Relaxed crystal structures

LaAl4 (I4/mmm), relaxed in r2SCAN:
{"group": "I4/mmm", "cell": {"a": 4.364, "c": 11.136}, "sites": [["La", "2a", 0, 0, 0], ["Al", "4d", 0, 0.5, 0.25], ["Al", "4e", 0, 0, 0.3847]]}

La2Al3 (Cmce), relaxed in r2SCAN:
{"group": "Cmce", "cell": {"a": 5.67, "b": 11.017, "c": 8.205}, "sites": [["La", "8f", 0, 0.1561, 0.4007], ["Al", "4a", 0, 0, 0], ["Al", "8e", 0.25, 0.4056, 0.25]]}

Dy5Tl4 (P63/mcm), relaxed in r2SCAN:
{"group": "P6_3/mcm", "cell": {"a": 9.241, "c": 6.701}, "sites": [["Dy", "4d", "1/3", "2/3", 0], ["Dy", "6g", 0.2853, 0, 0.25], ["Tl", "2b", 0, 0, 0], ["Tl", "6g", 0.6232, 0, 0.25]]}

SmGa (Cmcm), relaxed in r2SCAN:
{"group": "Cmcm", "cell": {"a": 4.418, "b": 11.107, "c": 4.139}, "sites": [["Sm", "4c", 0, 0.1396, 0.25], ["Ga", "4c", 0, 0.4284, 0.25]]}

Sc5Tl4 (P63/mcm), relaxed in r2SCAN:
{"group": "P6_3/mcm", "cell": {"a": 8.755, "c": 6.328}, "sites": [["Sc", "4d", "1/3", "2/3", 0], ["Sc", "6g", 0.29, 0, 0.25], ["Tl", "2b", 0, 0, 0], ["Tl", "6g", 0.6241, 0, 0.25]]}
